Relaxed crystal structures

BaCaO2 (Pnma), relaxed in r2SCAN0:
{"group": "Pnma", "cell": {"a": 6.233, "b": 3.697, "c": 12.088}, "sites": [["Ba", "4c", 0.0895, 0.25, 0.1419], ["Ca", "4c", 0.4133, 0.25, 0.8924], ["O", "4c", 0.1563, 0.25, 0.752], ["O", "4c", 0.2158, 0.25, 0.4821]]}

Ba7Ca8ZnO16 (Pm), relaxed in r2SCAN0:
{"group": "Pm", "cell": {"a": 6.242, "b": 7.43, "c": 11.983, "beta": 90.21}, "sites": [["Zn", "1a", 0.9089, 0, 0.1576], ["Ba", "1b", 0.0924, 0.5, 0.1366], ["Ba", "1a", 0.5744, 0, 0.3606], ["Ba", "1b", 0.5839, 0.5, 0.3634], ["Ba", "2c", 0.411, 0.249, 0.643], ["Ba", "2c", 0.9159, 0.2502, 0.8617], ["Ca", "1a", 0.4049, 0, 0.8956], ["Ca", "1b", 0.4212, 0.5, 0.8859], ["Ca", "1a", 0.9124, 0, 0.6077], ["Ca", "1b", 0.9161, 0.5, 0.6037], ["Ca", "2c", 0.0899, 0.2439, 0.3863], ["Ca", "2c", 0.5639, 0.2545, 0.106], ["O", "1a", 0.1549, 0, 0.7534], ["O", "1b", 0.1574, 0.5, 0.7486], ["O", "1a", 0.6557, 0, 0.7519], ["O", "1b", 0.6621, 0.5, 0.7435], ["O", "2c", 0.3609, 0.2712, 0.2603], ["O", "2c", 0.8576, 0.2204, 0.2346], ["O", "1a", 0.2184, 0, 0.4825], ["O", "1b", 0.2123, 0.5, 0.4783], ["O", "1a", 0.72, 0, 0.0267], ["O", "1b", 0.7146, 0.5, 0.0214], ["O", "2c", 0.2923, 0.2602, 0.9746], ["O", "2c", 0.7842, 0.2463, 0.5142]]}

Ba7Ca8SnO16 (Pm), relaxed in r2SCAN0:
{"group": "Pm", "cell": {"a": 6.232, "b": 7.505, "c": 11.994, "beta": 90.65}, "sites": [["Sn", "1a", -0.0146, 0, 0.142], ["Ba", "1b", 0.0957, 0.5, 0.136], ["Ba", "1a", 0.5741, 0, 0.3569], ["Ba", "1b", 0.5793, 0.5, 0.3667], ["Ba", "2c", 0.4134, 0.2479, 0.6446], ["Ba", "2c", 0.9221, 0.2521, 0.86], ["Ca", "1a", 0.4059, 0, 0.8981], ["Ca", "1b", 0.4303, 0.5, 0.8848], ["Ca", "1a", 0.9123, 0, 0.6078], ["Ca", "1b", 0.9178, 0.5, 0.6035], ["Ca", "2c", 0.0886, 0.2447, 0.3891], ["Ca", "2c", 0.5607, 0.254, 0.1078], ["O", "1a", 0.155, 0, 0.7542], ["O", "1b", 0.1606, 0.5, 0.7476], ["O", "1a", 0.657, 0, 0.7533], ["O", "1b", 0.6676, 0.5, 0.7425], ["O", "2c", 0.3569, 0.2774, 0.2622], ["O", "2c", 0.8532, 0.2085, 0.2359], ["O", "1a", 0.2174, 0, 0.4826], ["O", "1b", 0.2115, 0.5, 0.4795], ["O", "1a", 0.7101, 0, 0.033], ["O", "1b", 0.7203, 0.5, 0.026], ["O", "2c", 0.3, 0.2661, 0.97], ["O", "2c", 0.7854, 0.246, 0.5153]]}

Ba7Ca8AgO16 (Pm), relaxed in r2SCAN:
{"group": "Pm", "cell": {"a": 6.209, "b": 7.341, "c": 12.218, "beta": 90.08}, "sites": [["Ag", "1a", 0.0895, 0, 0.2097], ["Ba", "1b", 0.0919, 0.5, 0.1327], ["Ba", "1a", 0.5908, 0, 0.3613], ["Ba", "1b", 0.5895, 0.5, 0.3586], ["Ba", "2c", 0.4085, 0.2494, 0.6464], ["Ba", "2c", 0.9114, 0.2459, 0.8655], ["Ca", "1a", 0.3999, 0, 0.896], ["Ca", "1b", 0.4211, 0.5, 0.8901], ["Ca", "1a", 0.9074, 0, 0.6102], ["Ca", "1b", 0.9124, 0.5, 0.6111], ["Ca", "2c", 0.0871, 0.2483, 0.3975], ["Ca", "2c", 0.5822, 0.2375, 0.1035], ["O", "1a", 0.1489, 0, 0.7517], ["O", "1b", 0.1616, 0.5, 0.7488], ["O", "1a", 0.6507, 0, 0.7464], ["O", "1b", 0.6649, 0.5, 0.748], ["O", "2c", 0.3355, 0.2353, 0.2515], ["O", "2c", 0.8497, 0.2333, 0.2487], ["O", "1a", 0.216, 0, 0.4874], ["O", "1b", 0.2302, 0.5, 0.4776], ["O", "1a", 0.6995, 0, 0.0066], ["O", "1b", 0.7188, 0.5, 0.0253], ["O", "2c", 0.2891, 0.2621, 0.9782], ["O", "2c", 0.7827, 0.2544, 0.514]]}

Ba7Ca8PbO16 (Pm), relaxed in r2SCAN0:
{"group": "Pm", "cell": {"a": 6.221, "b": 7.458, "c": 12.039, "beta": 90.28}, "sites": [["Pb", "1a", 0.0157, 0, 0.1438], ["Ba", "1b", 0.0945, 0.5, 0.1377], ["Ba", "1a", 0.5793, 0, 0.3573], ["Ba", "1b", 0.5839, 0.5, 0.3627], ["Ba", "2c", 0.4123, 0.2489, 0.6435], ["Ba", "2c", 0.9167, 0.2515, 0.8594], ["Ca", "1a", 0.407, 0, 0.8959], ["Ca", "1b", 0.4231, 0.5, 0.8876], ["Ca", "1a", 0.9125, 0, 0.6078], ["Ca", "1b", 0.9161, 0.5, 0.6051], ["Ca", "2c", 0.0894, 0.2469, 0.3907], ["Ca", "2c", 0.5688, 0.2517, 0.1074], ["O", "1a", 0.155, 0, 0.7535], ["O", "1b", 0.1585, 0.5, 0.7492], ["O", "1a", 0.6561, 0, 0.7514], ["O", "1b", 0.6633, 0.5, 0.7447], ["O", "2c", 0.3542, 0.2707, 0.2596], ["O", "2c", 0.8514, 0.2237, 0.2402], ["O", "1a", 0.2176, 0, 0.4825], ["O", "1b", 0.2147, 0.5, 0.481], ["O", "1a", 0.7162, 0, 0.026], ["O", "1b", 0.7174, 0.5, 0.0231], ["O", "2c", 0.2932, 0.2609, 0.9745], ["O", "2c", 0.785, 0.2477, 0.5163]]}

Ba7Ca8SnO16 (Pmn21), relaxed in r2SCAN0:
{"group": "Pmn2_1", "cell": {"a": 7.497, "b": 24.028, "c": 6.214}, "sites": [["Sn", "2a", 0, 0.9434, 0.9825], ["Ba", "2a", 0, 0.0578, 0.5733], ["Ba", "2a", 0, 0.4459, 0.0928], ["Ba", "2a", 0, 0.5538, 0.5942], ["Ba", "4b", 0.2517, 0.8046, 0.9175], ["Ba", "4b", 0.2482, 0.6971, 0.4159], ["Ca", "2a", 0, 0.8254, 0.4015], ["Ca", "2a", 0, 0.1817, 0.9249], ["Ca", "2a", 0, 0.3223, 0.4189], ["Ca", "2a", 0, 0.6798, 0.9156], ["Ca", "4b", 0.2568, 0.9306, 0.5558], ["Ca", "4b", 0.249, 0.5715, 0.0917], ["O", "2a", 0, 0.7532, 0.154], ["O", "2a", 0, 0.7525, 0.6558], ["O", "2a", 0, 0.2525, 0.1671], ["O", "2a", 0, 0.2506, 0.66], ["O", "4b", 0.2005, 0.9903, 0.849], ["O", "4b", 0.2504, 0.4987, 0.8501], ["O", "2a", 0, 0.8908, 0.7063], ["O", "2a", 0, 0.112, 0.2132], ["O", "2a", 0, 0.3854, 0.7194], ["O", "2a", 0, 0.6168, 0.2203], ["O", "4b", 0.2673, 0.8622, 0.2944], ["O", "4b", 0.2476, 0.6348, 0.7881]]}

LiBa7Ca8O16 (P1), relaxed in r2SCAN0:
{"group": "P1", "cell": {"a": 6.236, "b": 7.401, "c": 12.026, "alpha": 90.69, "beta": 90.41, "gamma": 90.3}, "sites": [["Li", "1a", 0.905, 0.0044, 0.1579], ["Ba", "1a", 0.0848, 0.5232, 0.1336], ["Ba", "1a", 0.5892, 0.9902, 0.3602], ["Ba", "1a", 0.5935, 0.5048, 0.3643], ["Ba", "1a", 0.4109, 0.2453, 0.6431], ["Ba", "1a", 0.4086, 0.7482, 0.644], ["Ba", "1a", 0.92, 0.2502, 0.862], ["Ba", "1a", 0.9132, 0.7545, 0.8638], ["Ca", "1a", 0.408, -0.0002, 0.8978], ["Ca", "1a", 0.422, 0.502, 0.8862], ["Ca", "1a", 0.9116, -0.0049, 0.6091], ["Ca", "1a", 0.9156, 0.4986, 0.6062], ["Ca", "1a", 0.0711, 0.242, 0.3924], ["Ca", "1a", 0.091, 0.7531, 0.3847], ["Ca", "1a", 0.5846, 0.2565, 0.0991], ["Ca", "1a", 0.5725, 0.7531, 0.1068], ["O", "1a", 0.1558, -0.0018, 0.7523], ["O", "1a", 0.1588, 0.4978, 0.7478], ["O", "1a", 0.6558, -0.0017, 0.75], ["O", "1a", 0.6618, 0.5025, 0.7428], ["O", "1a", 0.3427, 0.2575, 0.2509], ["O", "1a", 0.361, 0.7185, 0.2599], ["O", "1a", 0.8351, 0.2371, 0.2443], ["O", "1a", 0.8464, 0.777, 0.2418], ["O", "1a", 0.2157, 0.0001, 0.4808], ["O", "1a", 0.2117, 0.4948, 0.4765], ["O", "1a", 0.7141, 0.0027, 0.0243], ["O", "1a", 0.7218, 0.5065, 0.0165], ["O", "1a", 0.2968, 0.2634, 0.9759], ["O", "1a", 0.2902, 0.74, 0.9762], ["O", "1a", 0.7838, 0.242, 0.5169], ["O", "1a", 0.7794, 0.7466, 0.5114]]}

Ba7Ca8GeO16 (Pmn21), relaxed in r2SCAN0:
{"group": "Pmn2_1", "cell": {"a": 7.476, "b": 23.866, "c": 6.24}, "sites": [["Ge", "2a", 0, 0.9431, 0.9439], ["Ba", "2a", 0, 0.0592, 0.5763], ["Ba", "2a", 0, 0.4454, 0.0924], ["Ba", "2a", 0, 0.5542, 0.5942], ["Ba", "4b", 0.2508, 0.8069, 0.918], ["Ba", "4b", 0.2475, 0.6984, 0.4163], ["Ca", "2a", 0, 0.8288, 0.3971], ["Ca", "2a", 0, 0.181, 0.9264], ["Ca", "2a", 0, 0.3212, 0.4193], ["Ca", "2a", 0, 0.6811, 0.9156], ["Ca", "4b", 0.262, 0.9329, 0.5542], ["Ca", "4b", 0.2488, 0.5719, 0.0917], ["O", "2a", 0, 0.7551, 0.1537], ["O", "2a", 0, 0.7552, 0.6557], ["O", "2a", 0, 0.2516, 0.1681], ["O", "2a", 0, 0.2492, 0.6598], ["O", "4b", 0.1875, 0.988, 0.8502], ["O", "4b", 0.2504, 0.4987, 0.8499], ["O", "2a", 0, 0.8957, 0.6933], ["O", "2a", 0, 0.1111, 0.2148], ["O", "2a", 0, 0.3846, 0.7195], ["O", "2a", 0, 0.6179, 0.2203], ["O", "4b", 0.2707, 0.8646, 0.2953], ["O", "4b", 0.2469, 0.6355, 0.788]]}

Ba7Ca8CdO16 (Pmn21), relaxed in r2SCAN0:
{"group": "Pmn2_1", "cell": {"a": 7.382, "b": 23.985, "c": 6.213}, "sites": [["Cd", "2a", 0, 0.9378, 1.0249], ["Ba", "2a", 0, 0.0537, 0.6107], ["Ba", "2a", 0, 0.4453, 0.093], ["Ba", "2a", 0, 0.5545, 0.5932], ["Ba", "4b", 0.2497, 0.8067, 0.9133], ["Ba", "4b", 0.2491, 0.6977, 0.4139], ["Ca", "2a", 0, 0.8258, 0.4124], ["Ca", "2a", 0, 0.1765, 0.9184], ["Ca", "2a", 0, 0.3196, 0.4172], ["Ca", "2a", 0, 0.6806, 0.9163], ["Ca", "4b", 0.2545, 0.9327, 0.5989], ["Ca", "4b", 0.2499, 0.5719, 0.0901], ["O", "2a", 0, 0.7537, 0.1594], ["O", "2a", 0, 0.7513, 0.6574], ["O", "2a", 0, 0.2492, 0.1593], ["O", "2a", 0, 0.2466, 0.6608], ["O", "4b", 0.2193, 0.9889, 0.899], ["O", "4b", 0.25, 0.499, 0.8469], ["O", "2a", 0, 0.8839, 0.7265], ["O", "2a", 0, 0.1148, 0.2213], ["O", "2a", 0, 0.383, 0.7194], ["O", "2a", 0, 0.6173, 0.2197], ["O", "4b", 0.25, 0.8708, 0.2883], ["O", "4b", 0.2498, 0.6352, 0.7875]]}

Ba7Ca8ZnO16 (Pmn21), relaxed in r2SCAN0:
{"group": "Pmn2_1", "cell": {"a": 7.427, "b": 23.943, "c": 6.237}, "sites": [["Zn", "2a", 0, 0.9485, 0.9217], ["Ba", "2a", 0, 0.0579, 0.5858], ["Ba", "2a", 0, 0.4454, 0.093], ["Ba", "2a", 0, 0.5543, 0.594], ["Ba", "4b", 0.2494, 0.8068, 0.9162], ["Ba", "4b", 0.2485, 0.6977, 0.4155], ["Ca", "2a", 0, 0.8263, 0.407], ["Ca", "2a", 0, 0.1795, 0.922], ["Ca", "2a", 0, 0.3205, 0.4183], ["Ca", "2a", 0, 0.6807, 0.9163], ["Ca", "4b", 0.2605, 0.932, 0.5741], ["Ca", "4b", 0.2494, 0.5718, 0.0912], ["O", "2a", 0, 0.7541, 0.1571], ["O", "2a", 0, 0.7528, 0.6575], ["O", "2a", 0, 0.2507, 0.1638], ["O", "2a", 0, 0.2481, 0.6598], ["O", "4b", 0.2151, 0.9881, 0.8808], ["O", "4b", 0.2502, 0.4989, 0.8488], ["O", "2a", 0, 0.8882, 0.7125], ["O", "2a", 0, 0.1137, 0.2202], ["O", "2a", 0, 0.3838, 0.7199], ["O", "2a", 0, 0.6175, 0.2203], ["O", "4b", 0.2613, 0.8669, 0.2941], ["O", "4b", 0.2483, 0.6351, 0.7881]]}

Ba7Ca8SnO16 (Pmc21), relaxed in r2SCAN0:
{"group": "Pmc2_1", "cell": {"a": 7.436, "b": 24.065, "c": 6.238}, "sites": [["Sn", "2a", 0, 0.9449, 0.9807], ["Ba", "2b", 0.5, 0.9382, 0.0721], ["Ba", "2a", 0, 0.5544, 0.5946], ["Ba", "2b", 0.5, 0.5539, 0.5926], ["Ba", "4c", 0.2507, 0.8048, 0.9173], ["Ba", "4c", 0.2488, 0.697, 0.4156], ["Ca", "2a", 0, 0.8248, 0.4007], ["Ca", "2b", 0.5, 0.8188, 0.4276], ["Ca", "2a", 0, 0.6798, 0.9156], ["Ca", "2b", 0.5, 0.678, 0.9192], ["Ca", "4c", 0.247, 0.9313, 0.5551], ["Ca", "4c", 0.2487, 0.5714, 0.0916], ["O", "2a", 0, 0.7529, 0.1544], ["O", "2a", 0, 0.7527, 0.6568], ["O", "2b", 0.5, 0.7479, 0.6688], ["O", "2b", 0.5, 0.7496, 0.1613], ["O", "4c", 0.2293, 0.9867, 0.8619], ["O", "4c", 0.2489, 0.5011, 0.3491], ["O", "2a", 0, 0.891, 0.7042], ["O", "2b", 0.5, 0.8886, 0.7108], ["O", "2a", 0, 0.6173, 0.2202], ["O", "2b", 0.5, 0.615, 0.2201], ["O", "4c", 0.2667, 0.8624, 0.2937], ["O", "4c", 0.2478, 0.6344, 0.7878]]}

Ba7Ca8SnO16 (Pmn21), relaxed in r2SCAN0:
{"group": "Pmn2_1", "cell": {"a": 7.227, "b": 24.303, "c": 6.3}, "sites": [["Ca", "2a", 0, 0.9462, 0.05], ["Ba", "2a", 0, 0.0527, 0.5911], ["Ba", "2a", 0, 0.4454, 0.1071], ["Ba", "2a", 0, 0.5547, 0.6055], ["Ba", "4b", 0.243, 0.8056, 0.8702], ["Ba", "4b", 0.2477, 0.6965, 0.4199], ["Sn", "2a", 0, 0.8263, 0.3583], ["Ca", "2a", 0, 0.1775, 0.8846], ["Ca", "2a", 0, 0.32, 0.4208], ["Ca", "2a", 0, 0.6758, 0.9301], ["Ca", "4b", 0.2444, 0.9318, 0.5908], ["Ca", "4b", 0.252, 0.5709, 0.1028], ["O", "2a", 0, 0.7588, 0.1504], ["O", "2a", 0, 0.7353, 0.6762], ["O", "2a", 0, 0.2491, 0.1371], ["O", "2a", 0, 0.244, 0.6374], ["O", "4b", 0.2389, 0.996, 0.8618], ["O", "4b", 0.2501, 0.4989, 0.8581], ["O", "2a", 0, 0.8939, 0.7652], ["O", "2a", 0, 0.1169, 0.1749], ["O", "2a", 0, 0.3812, 0.73], ["O", "2a", 0, 0.6173, 0.2333], ["O", "4b", 0.2233, 0.8724, 0.2375], ["O", "4b", 0.2541, 0.6316, 0.7992]]}

Ba7Ca8ZnO16 (P21), relaxed in r2SCAN0:
{"group": "P2_1", "cell": {"a": 7.382, "b": 6.152, "c": 23.991, "beta": 88.47}, "sites": [["Zn", "2a", 0.7322, 0.0041, 0.9478], ["Ba", "2a", 0.7542, 0.567, 0.0555], ["Ba", "2a", 0.7546, 0.0936, 0.4453], ["Ba", "2a", 0.745, 0.5944, 0.5547], ["Ba", "2a", -0.0265, 0.9177, 0.8087], ["Ba", "2a", 0.4742, 0.9113, 0.8082], ["Ba", "2a", -0.0191, 0.4138, 0.6977], ["Ba", "2a", 0.4819, 0.4133, 0.699], ["Ca", "2a", 0.7217, 0.4056, 0.8259], ["Ca", "2a", 0.7838, 0.9217, 0.1781], ["Ca", "2a", 0.7668, 0.4172, 0.3197], ["Ca", "2a", 0.735, 0.9161, 0.6815], ["Ca", "2a", -0.0196, 0.5803, 0.9341], ["Ca", "2a", 0.4724, 0.5454, 0.9341], ["Ca", "2a", -0.0068, 0.0906, 0.572], ["Ca", "2a", 0.4944, 0.0903, 0.5722], ["O", "2a", 0.7306, 0.1593, 0.7546], ["O", "2a", 0.7304, 0.6597, 0.7549], ["O", "2a", 0.7727, 0.1634, 0.2498], ["O", "2a", 0.7792, 0.6599, 0.2476], ["O", "2a", 0.9204, 0.8834, 0.9927], ["O", "2a", 0.5845, 0.2262, 0.982], ["O", "2a", 0.0002, 0.8476, 0.499], ["O", "2a", 0.4998, 0.8466, 0.4992], ["O", "2a", 0.7058, 0.7522, 0.8964], ["O", "2a", 0.7746, 0.217, 0.1127], ["O", "2a", 0.7597, 0.7206, 0.3832], ["O", "2a", 0.7396, 0.2203, 0.618], ["O", "2a", 0.9715, 0.293, 0.8704], ["O", "2a", 0.4557, 0.293, 0.8629], ["O", "2a", -0.0137, 0.7869, 0.6351], ["O", "2a", 0.4901, 0.786, 0.6361]]}
